Relaxed point defects in Mg11V10O21 (Cm)

Each is one defect in a periodic cell, named by the atoms that it adds and removes. Nearby atoms may have rearranged, and its site needn't be the most stable one. Unless it was free, the lattice is the bulk crystal's, which may come from another functional.

One Mg vacancy (Mg32O63V30), relaxed in r2SCAN:
125
Lattice="0.0081 -8.9349 0.0054 -7.7576 -4.4604 0.0098 -6.0174 -4.4518 -17.3792" pbc="T T T"
Mg -11.167 -13.398 -17.356
V -11.251 -7.493 -17.358
V -8.518 -11.968 -17.336
V -13.752 -11.81 -17.312
O -9.44 -10.37 -16.153
O -9.453 -7.463 -16.168
O -12.046 -14.838 -16.136
O -9.485 -13.42 -16.128
O -12.005 -11.922 -16.125
O -6.911 -8.953 -16.147
O -6.936 -11.776 -15.973
O -11.95 -8.952 -16.005
O -6.944 -5.998 -16.03
V -10.328 -14.91 -14.869
V -7.732 -13.372 -14.897
V -5.161 -11.914 -14.87
V -10.272 -8.944 -14.851
V -5.185 -8.917 -14.876
V -5.178 -5.936 -14.909
V -10.317 -11.875 -14.845
V -7.807 -10.366 -14.83
V -7.787 -7.462 -14.832
O -11.2 -13.397 -13.571
O -6.059 -10.396 -13.561
O -11.175 -7.462 -13.556
O -8.623 -5.937 -13.55
O -6.038 -4.468 -13.577
O -8.605 -11.886 -13.535
O -11.192 -10.398 -13.544
O -8.629 -8.936 -13.497
O -6.03 -7.436 -13.55
Mg -9.47 -13.39 -12.37
Mg -6.888 -11.901 -12.369
Mg -4.302 -10.418 -12.383
Mg -4.307 -7.434 -12.382
Mg -6.893 -5.945 -12.379
Mg -4.304 -4.464 -12.379
Mg -9.482 -10.418 -12.33
Mg -6.883 -8.918 -12.346
Mg -9.479 -7.425 -12.344
O -10.351 -14.849 -11.167
O -7.714 -13.389 -11.169
O -10.354 -11.928 -11.166
O -5.174 -11.927 -11.184
O -7.762 -10.386 -11.154
O -10.31 -8.919 -11.152
O -5.13 -8.926 -11.175
O -7.766 -7.455 -11.163
O -5.181 -5.919 -11.177
V -8.609 -11.905 -9.89
V -6.021 -10.414 -9.896
Mg -8.613 -8.921 -9.886
Mg -3.438 -8.927 -9.903
V -6.023 -7.433 -9.898
V -8.616 -5.937 -9.896
V -3.446 -5.948 -9.898
Mg -6.03 -4.456 -9.904
V -3.447 -2.969 -9.902
O -9.502 -13.388 -8.615
O -6.868 -11.931 -8.621
O -9.46 -10.384 -8.616
O -4.281 -10.387 -8.624
O -6.92 -8.923 -8.624
O -9.462 -7.456 -8.619
O -4.285 -7.463 -8.626
O -6.875 -5.915 -8.625
O -4.338 -4.457 -8.625
Mg -7.746 -13.389 -7.419
Mg -5.158 -11.901 -7.426
Mg -7.748 -10.415 -7.428
Mg -2.57 -10.416 -7.43
Mg -5.164 -8.923 -7.436
Mg -7.751 -7.426 -7.43
Mg -2.573 -7.435 -7.432
Mg -5.165 -5.945 -7.429
Mg -2.582 -4.458 -7.428
O -8.605 -11.897 -6.211
O -6.021 -10.414 -6.229
O -8.613 -8.918 -6.201
O -3.432 -8.923 -6.212
O -6.026 -7.429 -6.231
O -8.611 -5.941 -6.213
O -3.44 -5.943 -6.217
O -6.024 -4.454 -6.194
O -3.441 -2.969 -6.219
Mg -9.465 -13.383 -4.982
Mg -6.879 -11.898 -4.99
Mg -9.468 -10.407 -4.984
Mg -4.287 -10.411 -5.016
Mg -6.892 -8.918 -5.026
Mg -9.47 -7.426 -4.982
Mg -4.292 -7.431 -5.018
Mg -6.888 -5.943 -4.991
Mg -4.302 -4.454 -4.985
O -5.18 -8.917 -3.873
O -7.75 -13.383 -3.797
O -5.153 -11.86 -3.796
O -7.725 -10.409 -3.818
O -2.565 -10.41 -3.815
O -7.73 -7.429 -3.808
O -2.564 -7.425 -3.815
O -5.169 -5.984 -3.802
O -2.581 -4.457 -3.799
V -8.574 -11.9 -2.461
V -6.008 -10.338 -2.526
V -8.573 -8.926 -2.507
V -3.476 -8.909 -2.539
V -6.01 -7.498 -2.509
V -3.454 -5.967 -2.495
V -8.594 -5.922 -2.458
V -6.03 -4.458 -2.496
V -3.433 -2.937 -2.496
O -6.792 -11.796 -1.382
O -1.781 -8.905 -1.349
O -6.846 -6.051 -1.344
O -4.333 -10.4 -1.222
O -6.843 -8.931 -1.195
O -4.31 -7.475 -1.203
O -1.735 -5.951 -1.23
O -4.249 -4.445 -1.235
O -1.693 -3.021 -1.237
V -2.492 -1.462 -0.054
V -7.749 -10.549 -0.002
V -5.208 -5.934 -0.017
Mg -2.56 -4.466 -0.009
